Cs5HBr4 (I4/m)

Cs5HBr4 was modelled from Fr5HF4 (I4/m; itself a constructed crystal) by replacing F by Br, then replacing Fr by Cs.

Method
r2SCAN: meta-GGA DFT (our DFT code), gave the structure
HSE06: hybrid DFT (VASP), at the r2SCAN geometry
PBEsol: plane-wave DFT (our DFT code), relaxed for itself
DD-RSH-CAM+SOC: dielectric-dependent hybrid DFT (our DFT code), at the r2SCAN geometry

Computing times, on virtual CPUs of a shared AMD EPYC server
Method | k-points | One run
r2SCAN (our DFT code) | 4×4×4 | 56 s on 1 CPU
PBEsol (our DFT code) | 4×4×4 | 31 s on 1 CPU
HSE06 (VASP) | 2×2×2 | not given
DD-RSH-CAM+SOC (our DFT code) | 2×2×2 | 2.2 min on 4 CPUs
One run is the wall time to compute the 10-atom cell from scratch, at fixed geometry with those k-points, plus any analysis of its bands, orbitals and charges, which differs between methods. One run of DD-RSH-CAM+SOC (our DFT code) leaves out the run for its permittivity.

The formation energy's elemental references include the Br2 molecule. DD-RSH-CAM is a range-separated dielectric-dependent hybrid on PBE, with full exact exchange at short range and a share 1/ε∞ at long range. Its range is here the published mean, and isn't fitted. By the cell's electronic permittivity in r2SCAN, 1/ε∞ is 40.0%.

Structure
The crystal is tetragonal (I4/m). Its primitive cell in extended XYZ format, in Å:
10
Lattice="-5.6598 5.6598 3.615 5.6598 -5.6598 3.615 5.6598 5.6598 -3.615" pbc="T T T"
H 0 0 3.615
Br 7.912 1.059 0
Br -2.252 4.601 3.615
Br 1.059 3.408 0
Br 4.601 2.252 3.615
Cs 0 0 0
Cs 4.604 2.472 0
Cs 1.056 3.188 3.615
Cs 2.472 6.716 0
Cs 3.188 -1.056 3.615

Properties
Band gap (eV): r2SCAN gives 3.44, HSE06 gives 3.97, PBEsol gives 2.99, DD-RSH-CAM+SOC gives 5.84
Formation energy (eV/atom): r2SCAN gives −1.731, PBEsol gives −1.549
Volume per atom (Å³): r2SCAN gives 46.32, PBEsol gives 44.03
Bulk modulus (GPa): PBEsol gives 11
Harmonic-mean electron mass (m_e): r2SCAN gives 0.661, PBEsol gives 0.647
Long-wavelength refractive index: r2SCAN gives 1.58, PBEsol gives 1.65
Shear modulus (GPa): PBEsol gives 6
Debye temperature from elasticity (K): PBEsol gives 117

In r2SCAN the gap is indirect; the valence edge is mainly H s.

Stability
At 0 K, r2SCAN finds a vibration that is very soft or unstable.